Relaxed structures from a DFT study of In on C's site in C (Fd-3m)

They can include metastable forms and reference structures, such as a clean host or a free molecule. Learned potentials proposed many of the starting structures, and made any amorphous part.

A periodic cell (C255In, charge +1, net moment 2 μB), relaxed in HSE06:
256
Lattice="-7.0907 7.0907 7.0907 7.0907 -7.0907 7.0907 7.0907 7.0907 -7.0907" pbc="T T T"
C 6.2 6.203 -6.2
C 7.084 5.322 -5.317
C 5.316 7.09 -5.314
C 6.2 4.432 -4.432
C 4.431 6.204 -4.429
C 3.548 3.545 -3.545
C 7.085 3.546 -3.546
C 5.317 5.318 -3.546
C 3.549 7.095 -3.544
C 2.666 2.66 -2.657
C 9.727 2.661 -2.657
C 4.433 4.431 -2.66
C 7.969 4.435 -2.662
C 2.669 6.214 -2.658
C 6.203 6.204 -2.662
C 4.433 7.978 -2.66
C 2.66 9.748 -2.66
C 3.548 1.773 -1.773
C 7.085 1.771 -1.771
C 5.318 3.538 -1.78
C 8.854 3.548 -1.77
C 1.79 3.554 -1.764
C 3.55 5.321 -1.774
C 7.089 5.314 -1.779
C 1.776 7.096 -1.772
C 5.319 7.089 -1.777
C 3.545 8.864 -1.775
C 10.577 1.76 -1.714
C 2.663 0.889 -0.886
C 6.2 0.886 -0.886
C 4.433 2.657 -0.887
C 7.969 2.655 -0.883
C 2.669 4.437 -0.88
C 6.203 4.416 -0.902
C 0.892 6.217 -0.879
C 4.436 6.2 -0.892
C 2.658 7.98 -0.89
C 9.698 0.88 -0.835
C 0.925 2.669 -0.845
C -0.001 0 0.005
C 3.545 0.005 -0.003
C 7.084 0 0.005
C 10.624 -0.008 0.021
C 1.79 1.774 0.019
C 5.317 1.772 0
C 8.838 1.771 0.025
C 3.55 3.544 0.003
C 7.089 3.538 -0.004
C 0.008 3.557 0.021
C 1.777 5.322 0.005
C 5.322 5.29 -0.027
C -0.001 7.097 0.005
C 3.546 7.09 -0.004
C 1.754 8.865 -0.018
C 6.21 6.152 0.835
C 2.618 9.76 0.847
C 2.651 -0.874 0.88
C 6.2 -0.882 0.886
C 9.742 -0.893 0.899
C 0.887 0.89 0.891
C 4.431 0.889 0.886
C 7.962 0.885 0.901
C 11.518 0.884 0.897
C -0.884 2.663 0.897
C 2.669 2.66 0.897
C 6.203 2.656 0.887
C 9.746 2.655 0.895
C 0.892 4.439 0.899
C 4.436 4.425 0.883
C 7.983 4.418 0.88
C -0.886 6.218 0.901
C 2.663 6.207 0.889
C 0.881 7.981 0.886
C 4.441 7.973 0.872
C 0.873 11.529 0.88
C 5.353 7.024 1.707
C 3.502 8.877 1.733
C 3.533 -1.752 1.765
C 7.09 -1.768 1.773
C 10.636 -1.776 1.778
C 1.768 0.006 1.773
C 5.316 0.004 1.773
C 8.858 0 1.779
C 0 1.774 1.777
C 3.549 1.774 1.777
C 7.084 1.771 1.779
C 10.635 1.771 1.778
C -1.772 3.546 1.778
C 1.776 3.545 1.778
C 5.319 3.541 1.772
C 8.867 3.538 1.775
C -0.001 5.322 1.779
C 3.546 5.313 1.772
C 7.103 5.294 1.76
C -1.772 7.097 1.779
C 1.768 7.091 1.773
C -0.005 8.865 1.773
C -1.774 10.632 1.777
C 1.751 10.647 1.765
C 9.753 -2.659 2.662
C 2.608 -2.608 2.653
C 6.2 -2.642 2.663
C 0.872 -0.872 2.658
C 4.427 -0.876 2.657
C 7.977 -0.882 2.663
C -0.889 0.889 2.661
C 2.658 0.89 2.659
C 6.201 0.888 2.662
C 9.749 0.886 2.663
C -2.656 2.656 2.662
C 0.886 2.659 2.662
C 4.433 2.658 2.66
C 7.977 2.656 2.661
C -0.887 4.432 2.663
C 2.658 4.427 2.662
C 6.209 4.422 2.654
C -2.656 6.204 2.661
C 0.881 6.203 2.663
C 4.441 6.19 2.655
C -0.889 7.98 2.662
C 2.641 7.98 2.663
C -2.658 9.748 2.66
C 0.876 9.754 2.657
C 3.486 -3.487 3.533
C 5.316 -1.759 3.547
C 8.881 -1.755 3.547
C 1.747 -1.748 3.544
C -0.007 0.006 3.544
C 3.544 0.005 3.544
C 7.09 0.004 3.547
C -1.773 1.772 3.546
C 1.772 1.773 3.545
C 5.318 1.773 3.545
C 8.863 1.772 3.546
C -3.538 3.538 3.545
C -0.005 3.541 3.547
C 3.545 3.542 3.546
C 7.091 3.541 3.545
C -1.773 5.318 3.546
C 1.754 5.3 3.547
C 5.32 5.307 3.543
C -3.541 7.089 3.545
C -0.005 7.09 3.547
C -1.773 8.863 3.545
C 1.759 8.865 3.547
C 7.13 -3.502 3.559
C 3.502 7.05 3.559
C 4.429 -2.636 4.434
C 8.016 -2.618 4.442
C 2.655 -0.879 4.428
C 6.207 -0.876 4.436
C 0.886 0.887 4.429
C 4.434 0.889 4.429
C 7.977 0.889 4.432
C -0.888 2.657 4.431
C 2.66 2.657 4.43
C 6.203 2.658 4.43
C -2.658 4.431 4.43
C 0.876 4.422 4.433
C 4.43 4.424 4.433
C 7.981 4.425 4.428
C -4.426 6.2 4.428
C -0.889 6.204 4.432
C 2.618 6.165 4.442
C 6.208 6.19 4.422
C -2.658 7.978 4.43
C 0.876 7.974 4.436
C -0.89 9.746 4.429
C 6.402 -4.202 4.662
C 4.201 7.779 4.662
C 3.543 -1.764 5.321
C 7.098 -1.752 5.33
C 1.776 0.001 5.312
C 5.319 0.005 5.319
C 0.001 1.771 5.314
C 3.552 1.772 5.311
C 7.086 1.774 5.314
C -1.774 3.545 5.315
C 1.769 3.54 5.317
C 5.317 3.542 5.318
C 8.86 3.544 5.314
C -3.544 5.321 5.314
C -0.006 5.314 5.318
C 3.537 5.3 5.327
C 7.091 5.313 5.317
C -5.314 7.09 5.317
C -1.774 7.095 5.314
C 1.751 7.083 5.33
C 7.13 -5.305 5.362
C 5.33 -3.487 5.377
C 5.304 7.05 5.361
C 6.2 -6.201 6.222
C 4.429 -4.43 6.227
C 2.66 -2.66 6.204
C 0.893 -0.893 6.191
C 4.435 -0.879 6.208
C -0.882 0.881 6.195
C 2.674 0.887 6.189
C 6.204 0.89 6.205
C -2.661 2.66 6.197
C 0.89 2.655 6.198
C 4.433 2.657 6.204
C 7.967 2.66 6.195
C -4.438 4.437 6.194
C -0.89 4.432 6.201
C 2.653 4.421 6.211
C 6.201 4.427 6.205
C -2.661 6.214 6.195
C 0.873 6.198 6.212
C 4.421 6.165 6.245
C 6.21 -2.608 6.255
C 5.316 -5.316 7.104
C 3.543 -3.543 7.1
C 1.777 -1.777 7.087
C 5.319 -1.748 7.116
C 0.012 -0.013 7.067
C 3.552 0.001 7.087
C -1.771 1.77 7.08
C 1.8 1.768 7.063
C 5.318 1.773 7.091
C 0 3.544 7.087
C 3.546 3.54 7.094
C 7.085 3.545 7.087
C -3.554 3.554 7.073
C -5.323 5.322 7.087
C -1.775 5.336 7.073
C 1.768 5.314 7.095
C 5.316 5.3 7.109
C 0.938 0.88 7.925
C -2.67 4.472 7.938
C 4.435 -2.656 7.985
C 2.672 -0.893 7.971
C 4.434 0.887 7.977
C -0.883 2.649 7.963
C 2.665 2.655 7.973
C 6.201 2.659 7.977
C 0.883 4.428 7.98
C 4.43 4.422 7.987
C 0.066 1.737 8.797
C -1.787 3.588 8.824
C 3.552 -1.777 8.865
C 1.796 -0.013 8.851
C 3.549 1.771 8.862
C 1.777 3.544 8.863
C -0.675 0.674 9.538
C -2.889 2.889 9.552
C 0.938 -0.938 9.744
C 2.668 0.881 9.745
C 0.901 2.649 9.746
C 2.674 -2.675 9.751
C 1.8 -1.8 10.631
C 0.066 -0.066 10.601
In -1.756 1.755 10.619
C 1.783 1.77 10.634
C 0.901 0.882 11.513
C 0.883 -0.884 13.291

A periodic cell (C255In, net moment 1 μB), relaxed in HSE06:
256
Lattice="-7.0907 7.0907 7.0907 7.0907 -7.0907 7.0907 7.0907 7.0907 -7.0907" pbc="T T T"
C 6.2 6.203 -6.2
C 7.085 5.322 -5.317
C 5.317 7.091 -5.315
C 6.202 4.431 -4.431
C 4.433 6.205 -4.429
C 3.549 3.546 -3.544
C 7.087 3.545 -3.546
C 5.318 5.318 -3.546
C 3.552 7.098 -3.544
C 2.666 2.663 -2.656
C 9.732 2.651 -2.652
C 4.434 4.431 -2.66
C 7.972 4.432 -2.661
C 2.674 6.22 -2.659
C 6.204 6.204 -2.662
C 4.435 7.98 -2.661
C 3.548 1.774 -1.772
C 7.085 1.771 -1.771
C 5.319 3.538 -1.78
C 8.857 3.545 -1.771
C 1.793 3.557 -1.763
C 3.551 5.322 -1.774
C 7.09 5.313 -1.779
C 1.777 7.098 -1.772
C 5.319 7.09 -1.777
C 3.545 8.864 -1.776
C 10.57 1.742 -1.71
C 2.662 0.89 -0.884
C 6.2 0.886 -0.885
C 4.433 2.657 -0.887
C 7.969 2.654 -0.881
C 2.67 4.437 -0.88
C 6.203 4.416 -0.901
C 0.892 6.217 -0.879
C 4.436 6.2 -0.893
C 2.658 7.98 -0.891
C 9.697 0.884 -0.835
C 0.927 2.664 -0.845
C -0.003 0.003 0.002
C 3.545 0.005 -0.003
C 7.083 0 0.006
C 10.624 -0.009 0.021
C 1.793 1.777 0.022
C 5.317 1.772 0.001
C 8.835 1.768 0.028
C 3.55 3.544 0.004
C 7.089 3.539 -0.003
C 0.008 3.557 0.021
C 1.777 5.322 0.005
C 5.322 5.29 -0.027
C -0.001 7.098 0.006
C 3.546 7.089 -0.005
C 1.754 8.864 -0.018
C 6.206 6.153 0.835
C 2.619 9.755 0.847
C 2.653 -0.876 0.881
C 6.201 -0.881 0.886
C 9.743 -0.892 0.898
C 0.887 0.89 0.89
C 4.431 0.888 0.887
C 7.961 0.887 0.903
C 11.518 0.884 0.894
C -0.884 2.663 0.894
C 2.67 2.658 0.899
C 6.202 2.656 0.888
C 9.745 2.656 0.894
C 0.891 4.437 0.898
C 4.434 4.425 0.883
C 7.982 4.42 0.881
C -0.887 6.22 0.903
C 2.661 6.206 0.89
C 0.881 7.98 0.886
C 4.439 7.971 0.87
C 0.875 11.528 0.881
C 5.348 7.028 1.708
C 3.504 8.87 1.733
C 3.537 -1.755 1.766
C 7.092 -1.767 1.774
C 10.637 -1.776 1.779
C 1.768 0.005 1.773
C 5.316 0.003 1.774
C 8.859 0.001 1.78
C -0.001 1.774 1.776
C 3.55 1.774 1.779
C 7.083 1.771 1.781
C 10.635 1.772 1.777
C -1.773 3.546 1.777
C 1.776 3.544 1.779
C 5.318 3.542 1.773
C 8.866 3.54 1.775
C -0.002 5.322 1.78
C 3.545 5.312 1.773
C 7.099 5.298 1.761
C -1.772 7.098 1.781
C 1.767 7.089 1.774
C -0.004 8.864 1.773
C -1.774 10.631 1.779
C 1.754 10.644 1.766
C 9.756 -2.655 2.663
C 2.619 -2.619 2.654
C 6.21 -2.642 2.667
C 0.876 -0.876 2.658
C 4.43 -0.878 2.658
C 7.981 -0.879 2.664
C -0.888 0.888 2.66
C 2.659 0.888 2.66
C 6.201 0.889 2.663
C 9.75 0.888 2.662
C -2.657 2.657 2.661
C 0.885 2.657 2.661
C 4.433 2.657 2.662
C 7.976 2.657 2.661
C -0.888 4.431 2.662
C 2.655 4.425 2.663
C 6.206 4.424 2.656
C -2.658 6.205 2.661
C 0.879 6.2 2.664
C 4.431 6.19 2.66
C -0.889 7.98 2.663
C 2.641 7.971 2.667
C -2.658 9.747 2.662
C 0.878 9.751 2.658
C 3.504 -3.505 3.539
C 1.754 -1.754 3.545
C 5.32 -1.761 3.548
C -0.005 0.004 3.544
C 3.545 0.003 3.545
C 7.091 0.005 3.548
C -1.773 1.772 3.546
C 1.772 1.772 3.545
C 5.318 1.773 3.546
C 8.863 1.773 3.546
C -3.54 3.54 3.545
C -0.008 3.538 3.547
C 3.544 3.542 3.547
C 7.09 3.543 3.545
C -1.774 5.318 3.546
C 5.316 5.309 3.544
C -3.543 7.091 3.545
C -0.005 7.09 3.548
C -1.773 8.863 3.546
C 1.761 8.861 3.548
C 7.153 -3.48 3.576
C 8.891 -1.745 3.55
C 1.744 5.29 3.55
C 3.479 7.028 3.576
C 4.439 -2.642 4.439
C 8.028 -2.607 4.434
C 2.658 -0.881 4.429
C 6.209 -0.876 4.437
C 0.887 0.886 4.429
C 4.435 0.889 4.43
C 7.977 0.89 4.432
C -0.889 2.655 4.43
C 2.659 2.656 4.431
C 6.202 2.658 4.431
C 9.75 2.659 4.43
C -2.659 4.431 4.43
C 0.87 4.416 4.432
C 4.428 4.424 4.435
C 7.978 4.428 4.429
C -4.429 6.203 4.429
C -0.89 6.203 4.432
C 2.607 6.153 4.434
C 6.198 6.195 4.427
C -2.659 7.978 4.431
C 0.876 7.972 4.437
C -0.889 9.746 4.43
C 6.4 -4.202 4.629
C 4.201 7.78 4.629
C 3.546 -1.767 5.32
C 7.102 -1.75 5.33
C 1.777 0 5.312
C 5.319 0.005 5.32
C 0.001 1.771 5.314
C 3.552 1.771 5.311
C 7.086 1.774 5.314
C -1.774 3.545 5.315
C 1.768 3.539 5.317
C 5.317 3.543 5.319
C 8.859 3.545 5.313
C -3.546 5.322 5.313
C -0.008 5.313 5.318
C 3.533 5.298 5.327
C 7.088 5.317 5.316
C -5.317 7.093 5.316
C -1.775 7.095 5.314
C 1.749 7.079 5.33
C 7.138 -5.286 5.367
C 5.348 -3.48 5.381
C 5.285 7.043 5.367
C 6.198 -6.199 6.214
C 4.431 -4.432 6.22
C 2.661 -2.662 6.204
C 0.892 -0.893 6.192
C 4.436 -0.879 6.209
C -0.882 0.881 6.195
C 2.674 0.887 6.189
C 6.204 0.89 6.206
C -2.661 2.66 6.197
C 0.89 2.654 6.198
C 4.433 2.657 6.204
C 7.966 2.66 6.195
C -4.438 4.437 6.195
C -0.89 4.432 6.2
C 2.653 4.42 6.21
C 6.2 4.428 6.206
C -2.661 6.214 6.195
C 0.873 6.198 6.212
C 4.426 6.163 6.246
C 6.206 -2.607 6.256
C 5.316 -5.316 7.1
C 3.545 -3.546 7.097
C 1.777 -1.777 7.087
C 5.322 -1.745 7.119
C 0.011 -0.012 7.068
C 3.551 0.001 7.087
C -1.771 1.771 7.08
C 1.8 1.768 7.064
C 5.318 1.773 7.091
C 0.001 3.545 7.086
C 3.546 3.54 7.095
C 7.085 3.545 7.088
C -3.554 3.553 7.073
C -5.323 5.323 7.087
C -1.774 5.336 7.073
C 1.768 5.314 7.096
C 5.313 5.297 7.112
C 0.937 0.884 7.926
C -2.665 4.471 7.938
C 4.434 -2.655 7.984
C 2.67 -0.892 7.972
C 4.434 0.888 7.978
C -0.88 2.651 7.96
C 2.665 2.656 7.974
C 6.202 2.659 7.978
C 0.885 4.429 7.98
C 4.432 4.42 7.989
C 0.062 1.742 8.798
C -1.78 3.586 8.824
C 3.55 -1.776 8.865
C 1.793 -0.009 8.852
C 3.549 1.772 8.863
C 1.778 3.545 8.864
C -0.69 0.69 9.52
C -2.881 2.88 9.529
C 0.927 -0.927 9.745
C 2.666 0.884 9.747
C 2.67 -2.671 9.751
C 0.9 2.659 9.75
C 1.793 -1.794 10.632
C 0.048 -0.048 10.604
C 1.781 1.774 10.635
In -1.756 1.755 10.654
C 0.895 0.892 11.517
C 0.881 -0.882 13.291

A periodic cell (C255In, charge -1), relaxed in HSE06:
256
Lattice="-7.0907 7.0907 7.0907 7.0907 -7.0907 7.0907 7.0907 7.0907 -7.0907" pbc="T T T"
C 6.2 6.202 -6.199
C 7.084 5.322 -5.317
C 5.316 7.091 -5.315
C 6.202 4.431 -4.431
C 4.432 6.205 -4.429
C 3.548 3.546 -3.544
C 7.087 3.546 -3.547
C 5.317 5.318 -3.545
C 3.552 7.098 -3.544
C 2.666 2.662 -2.656
C 4.433 4.431 -2.66
C 7.971 4.435 -2.662
C 2.673 6.219 -2.66
C 6.203 6.205 -2.661
C 4.434 7.98 -2.661
C 3.548 1.774 -1.772
C 7.087 1.771 -1.772
C 5.319 3.539 -1.779
C 8.86 3.544 -1.774
C 1.792 3.555 -1.763
C 3.551 5.322 -1.773
C 7.089 5.314 -1.779
C 1.776 7.097 -1.773
C 5.319 7.091 -1.776
C 3.545 8.865 -1.776
C 10.58 1.741 -1.717
C 2.664 0.89 -0.883
C 6.202 0.887 -0.887
C 4.433 2.658 -0.887
C 7.971 2.656 -0.883
C 2.669 4.437 -0.881
C 6.203 4.418 -0.9
C 0.891 6.215 -0.881
C 4.435 6.202 -0.892
C 2.656 7.98 -0.892
C 9.703 0.886 -0.84
C 0.932 2.659 -0.84
C -0.002 0.002 0.003
C 3.545 0.006 -0.004
C 7.084 0.001 0.004
C 10.626 -0.01 0.02
C 1.797 1.777 0.025
C 5.317 1.773 0
C 8.838 1.768 0.025
C 3.551 3.545 0.004
C 7.089 3.539 -0.004
C 0.009 3.555 0.02
C 1.777 5.323 0.005
C 5.322 5.293 -0.025
C -0.001 7.097 0.004
C 3.546 7.092 -0.003
C 1.747 8.868 -0.025
C 6.204 6.158 0.84
C 2.612 9.75 0.84
C 2.653 -0.875 0.881
C 6.2 -0.881 0.884
C 9.744 -0.892 0.897
C 0.889 0.89 0.892
C 4.432 0.889 0.887
C 7.962 0.887 0.901
C 11.519 0.883 0.894
C -0.884 2.662 0.894
C 2.673 2.658 0.901
C 6.203 2.657 0.887
C 9.746 2.656 0.892
C 0.891 4.437 0.897
C 4.435 4.426 0.884
C 7.982 4.421 0.881
C -0.888 6.219 0.901
C 2.661 6.207 0.889
C 0.88 7.981 0.884
C 4.433 7.979 0.875
C 0.875 11.528 0.881
C 5.349 7.035 1.718
C 3.49 8.895 1.718
C 3.535 -1.753 1.763
C 7.089 -1.769 1.774
C 10.636 -1.777 1.779
C 1.768 0.006 1.773
C 5.316 0.003 1.773
C 8.859 0.001 1.779
C 0 1.774 1.776
C 3.552 1.774 1.78
C 7.083 1.771 1.78
C 10.635 1.771 1.776
C -1.772 3.546 1.776
C 1.776 3.545 1.779
C 5.319 3.542 1.773
C 8.867 3.539 1.773
C -0.001 5.322 1.779
C 3.546 5.315 1.774
C 7.1 5.298 1.763
C -1.772 7.098 1.78
C 1.769 7.092 1.774
C -0.004 8.865 1.773
C -1.775 10.629 1.78
C 1.752 10.646 1.763
C 9.755 -2.656 2.663
C 2.612 -2.613 2.659
C 6.202 -2.647 2.661
C 0.872 -0.872 2.66
C 4.428 -0.879 2.656
C 7.979 -0.881 2.663
C -0.89 0.889 2.661
C 2.659 0.889 2.66
C 6.201 0.888 2.662
C 9.75 0.887 2.661
C -2.657 2.656 2.661
C 0.885 2.658 2.661
C 4.434 2.657 2.662
C 7.976 2.657 2.66
C -0.888 4.431 2.661
C 2.656 4.426 2.663
C 6.207 4.425 2.656
C -2.657 6.205 2.66
C 0.88 6.202 2.663
C 4.433 6.193 2.661
C -0.889 7.98 2.662
C 2.647 7.979 2.661
C -2.658 9.747 2.662
C 0.879 9.753 2.656
C 3.49 -3.49 3.514
C 5.317 -1.765 3.545
C 1.747 -1.747 3.541
C -0.007 0.007 3.544
C 3.545 0.003 3.544
C 7.09 0.003 3.547
C -1.773 1.773 3.545
C 1.772 1.773 3.545
C 5.317 1.773 3.545
C 8.863 1.773 3.545
C -3.539 3.539 3.544
C -0.007 3.539 3.547
C 3.545 3.542 3.547
C 7.09 3.542 3.544
C -1.773 5.318 3.545
C 5.318 5.31 3.545
C -3.543 7.091 3.544
C -0.004 7.091 3.547
C -1.773 8.863 3.545
C 1.764 8.863 3.545
C 7.145 -3.49 3.577
C 8.888 -1.747 3.55
C 1.747 5.293 3.55
C 3.49 7.035 3.577
C 4.433 -2.647 4.43
C 8.023 -2.613 4.432
C 2.656 -0.881 4.428
C 6.207 -0.879 4.435
C 0.885 0.887 4.43
C 4.434 0.888 4.429
C 7.976 0.889 4.431
C -0.89 2.656 4.43
C 2.659 2.657 4.431
C 6.201 2.657 4.429
C 9.75 2.658 4.43
C -2.659 4.431 4.43
C 0.872 4.418 4.431
C 4.428 4.425 4.435
C 7.979 4.426 4.428
C -4.427 6.202 4.428
C -0.889 6.205 4.431
C 2.612 6.158 4.432
C 6.202 6.193 4.43
C -2.658 7.98 4.429
C 0.879 7.974 4.435
C -0.889 9.747 4.429
C 2.647 9.748 4.43
C 6.41 -4.226 4.638
C 4.225 7.771 4.638
C 3.546 -1.769 5.317
C 7.1 -1.753 5.328
C 1.776 0.001 5.312
C 5.319 0.003 5.318
C 0 1.771 5.315
C 3.552 1.771 5.311
C 7.083 1.774 5.311
C -1.775 3.546 5.315
C 1.768 3.539 5.317
C 5.316 3.542 5.318
C 8.859 3.545 5.312
C -3.545 5.322 5.312
C -0.007 5.314 5.317
C 3.535 5.298 5.328
C 7.089 5.315 5.317
C -5.315 7.092 5.317
C -1.775 7.098 5.311
C 1.752 7.081 5.328
C 7.145 -5.287 5.373
C 5.349 -3.49 5.373
C 5.286 7.035 5.373
C 6.202 -6.203 6.216
C 4.433 -4.433 6.216
C 2.661 -2.662 6.202
C 0.891 -0.892 6.194
C 4.435 -0.881 6.207
C -0.884 0.883 6.197
C 2.673 0.887 6.19
C 6.203 0.889 6.204
C -2.662 2.662 6.197
C 0.889 2.656 6.199
C 4.432 2.657 6.204
C 7.962 2.658 6.19
C -4.438 4.437 6.194
C -0.89 4.435 6.199
C 2.653 4.421 6.21
C 6.2 4.426 6.207
C -2.659 6.219 6.19
C 0.875 6.199 6.21
C 6.204 -2.613 6.251
C 4.431 6.158 6.251
C 5.317 -5.318 7.099
C 3.546 -3.547 7.094
C 1.777 -1.777 7.086
C 5.322 -1.747 7.116
C 0.009 -0.01 7.071
C 3.551 0.001 7.087
C -1.773 1.773 7.083
C 1.797 1.768 7.066
C 5.317 1.773 7.091
C -0.002 3.544 7.088
C 3.545 3.539 7.095
C 7.084 3.545 7.087
C -3.556 3.555 7.071
C -5.323 5.323 7.086
C -1.778 5.343 7.066
C 1.767 5.313 7.096
C 5.313 5.293 7.116
C 0.932 0.886 7.931
C -2.66 4.478 7.931
C 4.435 -2.656 7.983
C 2.669 -0.892 7.972
C 4.433 0.887 7.978
C -0.889 2.657 7.965
C 2.664 2.656 7.974
C 6.202 2.658 7.978
C 0.883 4.429 7.98
C 4.432 4.418 7.991
C 0.055 1.741 8.808
C -1.805 3.601 8.808
C 3.551 -1.777 8.864
C 1.792 -0.01 8.854
C 3.548 1.771 8.863
C 1.775 3.544 8.865
C -0.681 0.68 9.544
C -2.866 2.865 9.544
C 0.932 -0.933 9.75
C 2.666 0.883 9.747
C 2.673 -2.673 9.751
C 0.898 2.657 9.752
C 1.797 -1.798 10.632
C 0.055 -0.055 10.605
In -1.773 1.773 10.636
C 1.78 1.773 10.636
C 0.898 0.888 11.521
C 0.883 -0.883 13.292
